Relaxed crystal structures

Fe5Ga3Ge2 (P4/mmm), relaxed in r2SCAN:
{"group": "P4/mmm", "cell": {"a": 2.637, "c": 19.307}, "sites": [["Ga", "1a", 0, 0, 0], ["Ge", "2g", 0, 0, 0.2018], ["Ga", "2g", 0, 0, 0.403], ["Fe", "2h", 0.5, 0.5, 0.0987], ["Fe", "2h", 0.5, 0.5, 0.305], ["Fe", "1d", 0.5, 0.5, 0.5]]}

Fe5Ga3Ge2 (P4/mmm), no spin, relaxed in r2SCAN:
{"group": "P4/mmm", "cell": {"a": 2.848, "c": 14.279}, "sites": [["Ga", "1a", 0, 0, 0], ["Ge", "2g", 0, 0, 0.1999], ["Ga", "2g", 0, 0, 0.4005], ["Fe", "2h", 0.5, 0.5, 0.1037], ["Fe", "2h", 0.5, 0.5, 0.2955], ["Fe", "1d", 0.5, 0.5, 0.5]]}
